Relaxed structures from a DFT study of an ordered monolayer of the carboxylic acid C3H6O2 (R-COOH → RCOO* + ½ H2, R = ethyl) on bare W(110)

They can include metastable forms, forms that only their symmetry keeps from distorting, and reference structures, such as a clean host or a free molecule. Many lattices were held, and may come from another functional. Learned potentials proposed many of the starting structures, and made any amorphous part.

A slab (3 C, 5 H, 2 O and 12 W atoms), relaxed in rev-vdW-DF2 with the first 6 atoms held:
22
Lattice="0.9126 5.1624 0 -3.6504 2.5812 0 0 0 30" pbc="T T F"
W -1.825 1.291 1
W -2.738 3.872 1
W 0 3.872 1
W 0 0 3.235
W -0.913 2.581 3.235
W -1.825 5.162 3.235
W -2.735 3.876 5.5
W -0.004 3.867 5.5
W -0.913 6.452 5.453
W 0 0.005 7.586
W -0.929 2.576 7.754
W -1.808 5.17 7.754
O -0.676 2.567 9.848
O -2.087 5.339 9.828
C 0.44 2.763 10.447
H -2.85 2.318 11.527
H -0.035 5.247 11.455
C 0.448 3.159 11.897
C 0.739 4.671 11.989
H -0.527 2.913 12.345
H -2.418 5.171 12.422
H 0.759 4.995 13.041

A slab (3 C, 5 H, 2 O and 12 W atoms), relaxed in rev-vdW-DF2 with the first 6 atoms held:
22
Lattice="0.9126 5.1624 0 -3.6504 2.5812 0 0 0 30" pbc="T T F"
W -1.825 1.291 1
W -2.738 3.872 1
W 0 3.872 1
W 0 0 3.235
W -0.913 2.581 3.235
W -1.825 5.162 3.235
W -1.821 1.295 5.501
W -2.741 3.869 5.501
W 0 3.872 5.453
W -1.828 5.16 7.588
W -0.912 2.599 7.758
W -2.74 7.724 7.752
O -0.208 0.193 9.831
O -0.758 2.371 9.85
C -0.507 1.27 10.455
C -0.563 1.235 11.961
H -0.972 4.675 12.107
H 0.745 4.269 12.205
H -1.277 2.006 12.29
H -3.222 4.137 12.336
C -0.004 5.015 12.508
H -0.065 5.033 13.607

A slab (3 C, 5 H, 2 O and 12 W atoms), relaxed in rev-vdW-DF2 with the first 6 atoms held:
22
Lattice="0.9126 5.1624 0 -3.6504 2.5812 0 0 0 30" pbc="T T F"
W -1.825 1.291 1
W -2.738 3.872 1
W 0 3.872 1
W 0 0 3.235
W -0.913 2.581 3.235
W -1.825 5.162 3.235
W -1.822 1.296 5.501
W -2.741 3.868 5.501
W 0 3.872 5.453
W -1.826 5.16 7.588
W -0.895 2.588 7.756
W 0.895 5.155 7.751
O -3.397 2.448 9.829
O -1.161 2.658 9.847
C -2.282 2.525 10.453
C -2.294 2.456 11.959
H -2.639 5.848 12.099
H 0.122 4.787 12.222
H -1.345 1.999 12.281
H -2.274 3.496 12.339
C -2.593 6.869 12.51
H -2.548 6.806 13.608

A slab (6 C, 10 H, 4 O and 28 W atoms), relaxed in rev-vdW-DF2 with the first 14 atoms held:
48
Lattice="0 7.7436 0 -6.3882 2.5812 0 0 0 30" pbc="T T F"
W -1.825 1.291 1
W -5.476 3.872 1
W -2.738 3.872 1
W 0 3.872 1
W -3.65 6.453 1
W -0.913 6.453 1
W -4.563 9.034 1
W 0 0 3.235
W -3.65 2.581 3.235
W -0.913 2.581 3.235
W -4.563 5.162 3.235
W -1.825 5.162 3.235
W -5.476 7.744 3.235
W -2.738 7.744 3.235
W -1.819 1.279 5.478
W -5.49 3.892 5.504
W -2.739 3.871 5.48
W -6.369 6.436 5.508
W -0.899 6.441 5.488
W -3.659 6.464 5.479
W -4.574 9.048 5.489
W -3.629 2.57 7.609
W -1.858 5.164 7.594
W -2.747 7.743 7.629
W -5.454 7.747 7.743
W -0.016 7.733 7.725
W -0.944 2.59 7.773
W -4.54 5.148 7.784
O -0.674 2.569 9.843
O -4.819 5.128 9.843
O -5.813 7.916 9.826
O -6.31 10.105 9.824
C -6.196 8.98 10.429
C -5.943 5.114 10.46
H -2.144 5.262 11.223
H -2.31 7.027 11.326
C -1.844 6.15 11.803
C -0.308 6.298 11.842
C -5.916 5.029 11.961
H -1.474 1.515 12.232
H -5.303 4.145 12.214
H -5.335 5.896 12.326
H -6.233 8.012 12.333
H -1.498 3.277 12.383
H -0.03 7.208 12.395
C -0.906 2.379 12.61
H -2.244 6.051 12.824
H -0.815 2.289 13.703

A slab (6 C, 10 H, 4 O and 28 W atoms), relaxed in rev-vdW-DF2 with the first 14 atoms held:
48
Lattice="4.563 10.3248 0 -3.6504 2.5812 0 0 0 30" pbc="T T F"
W -1.825 1.291 1
W -2.738 3.872 1
W 0 3.872 1
W -0.913 6.453 1
W 1.825 6.453 1
W 0.913 9.034 1
W 3.65 9.034 1
W 0 0 3.235
W -0.913 2.581 3.235
W -1.825 5.162 3.235
W 0.913 5.162 3.235
W 0 7.744 3.235
W 2.738 7.744 3.235
W 1.825 10.325 3.235
W -1.82 1.289 5.46
W -2.739 3.872 5.468
W 0.003 3.867 5.46
W -0.909 6.455 5.503
W 1.821 6.451 5.504
W 0.914 9.041 5.501
W 3.649 9.03 5.501
W 0.015 0.051 7.617
W -0.916 2.586 7.622
W -1.864 5.133 7.618
W -0.005 7.731 7.73
W 2.745 7.755 7.729
W 0.893 5.117 7.759
W 1.859 10.363 7.751
O 0.678 5.354 9.827
O 0.061 7.514 9.815
O 2.969 7.788 9.819
O 1.56 10.511 9.82
C 0.285 6.415 10.43
C 0.43 10.552 10.427
H 3.602 10.491 11.351
H -2.866 2.415 11.482
H -1.049 5.834 11.926
C -0.043 6.299 11.894
C 4.362 9.932 11.918
C 0.432 10.999 11.862
H -0.73 8.337 12.166
H 0.642 5.565 12.344
H 3.107 8.183 12.313
H 1.215 10.452 12.41
C -0.048 7.623 12.647
H 0.954 8.075 12.654
H 4.354 10.282 12.962
H -0.365 7.477 13.691

A slab (6 C, 10 H, 4 O and 28 W atoms), relaxed in rev-vdW-DF2 with the first 14 atoms held:
48
Lattice="4.563 10.3248 0 -3.6504 2.5812 0 0 0 30" pbc="T T F"
W -1.825 1.291 1
W -2.738 3.872 1
W 0 3.872 1
W -0.913 6.453 1
W 1.825 6.453 1
W 0.913 9.034 1
W 3.65 9.034 1
W 0 0 3.235
W -0.913 2.581 3.235
W -1.825 5.162 3.235
W 0.913 5.162 3.235
W 0 7.744 3.235
W 2.738 7.744 3.235
W 1.825 10.325 3.235
W -2.741 3.865 5.442
W -1.821 1.293 5.462
W 0.001 3.872 5.519
W 1.813 6.444 5.497
W -0.91 6.451 5.529
W 0.919 9.05 5.483
W 3.642 9.032 5.49
W 0.014 0.042 7.586
W -0.938 2.547 7.616
W 0.038 7.753 7.641
W -1.883 5.115 7.725
W 2.705 7.794 7.715
W 1.846 10.36 7.748
W 0.944 5.186 7.833
O -0.563 5.315 9.409
O -1.195 7.581 9.409
C -1.573 6.256 9.654
O 2.958 7.746 9.792
O 1.549 10.473 9.822
C 0.414 10.448 10.422
C 1.41 3.466 10.995
H 0.435 3.977 10.984
H -2.435 4.966 11.098
H 3.649 10.252 11.633
H -2.84 2.103 11.827
C 0.389 10.699 11.902
H -0.378 6.089 12.147
C -1.37 6.569 12.146
H -1.22 7.656 12.05
C 0.707 12.183 12.171
H 3.044 7.85 12.285
H 1.14 10.055 12.39
H -1.85 6.369 13.116
H 4.29 9.822 13.247

A slab (3 C, 5 H, 2 O and 16 W atoms), relaxed in rev-vdW-DF2 with the first 8 atoms held:
26
Lattice="3.6504 5.1624 0 -3.6504 2.5812 0 0 0 30" pbc="T T F"
W -1.825 1.291 1
W 0.913 1.291 1
W 0 3.872 1
W 2.738 3.872 1
W 0 0 3.235
W -0.913 2.581 3.235
W 1.825 2.581 3.235
W 0.913 5.162 3.235
W -2.73 3.879 5.518
W -0.009 3.864 5.517
W 2.735 3.877 5.464
W 1.827 6.446 5.464
W 0.935 5.172 7.61
W 3.634 5.156 7.613
W -0.929 2.541 7.777
W 1.841 2.624 7.774
O -1.576 4.977 9.848
O -1.045 2.795 9.857
C -1.233 3.907 10.466
H 1.206 4.328 11.585
H 0.26 5.828 11.738
C -0.929 4.004 11.933
C 0.374 4.804 12.127
H -0.835 2.987 12.342
H -1.764 4.513 12.441
H 0.634 4.86 13.194

A slab (3 C, 5 H, 2 O and 16 W atoms), relaxed in rev-vdW-DF2 with the first 8 atoms held:
26
Lattice="3.6504 5.1624 0 -3.6504 2.5812 0 0 0 30" pbc="T T F"
W -1.825 1.291 1
W 0.913 1.291 1
W 0 3.872 1
W 2.738 3.872 1
W 0 0 3.235
W -0.913 2.581 3.235
W 1.825 2.581 3.235
W 0.913 5.162 3.235
W -2.734 3.873 5.424
W 0.007 3.872 5.511
W 2.739 3.873 5.533
W 1.824 6.441 5.506
W 0.025 0.059 7.644
W -0.895 2.555 7.603
W -1.815 5.127 7.684
W 0.941 5.212 7.887
O 1.657 3.734 9.437
O 0.336 6.624 9.444
C -0.735 5.763 9.672
H -0.966 2.975 10.328
H -2.462 3.824 10.793
C -1.398 3.703 11.046
C -0.64 5.024 10.993
H 0.428 4.861 11.2
H -1.023 5.718 11.766
H -1.325 3.252 12.048

A slab (3 C, 5 H, 2 O and 16 W atoms), relaxed in rev-vdW-DF2 with the first 8 atoms held:
26
Lattice="-5.4756 0 0 -0.9126 -5.1624 0 0 0 30" pbc="T T F"
W -5.476 -3.872 1
W -2.738 -3.872 1
W -3.65 -1.291 1
W -0.913 -1.291 1
W -4.563 -2.581 3.235
W -1.825 -2.581 3.235
W -2.738 0 3.235
W 0 0 3.235
W -5.497 -3.865 5.482
W -2.756 -3.859 5.499
W -3.636 -1.305 5.499
W -0.893 -1.303 5.485
W -3.65 -5.15 7.596
W -0.912 -5.153 7.617
W -4.588 -2.57 7.781
W -1.793 -2.59 7.775
O -2.079 -2.368 9.847
O -4.318 -2.553 9.861
C -3.203 -2.362 10.464
H -4.864 -5.116 11.501
H -2.174 -0.089 11.561
C -3.215 -1.977 11.916
C -3.111 -0.443 12.021
H -2.359 -2.451 12.422
H -4.149 -2.335 12.374
H -3.123 -0.127 13.075
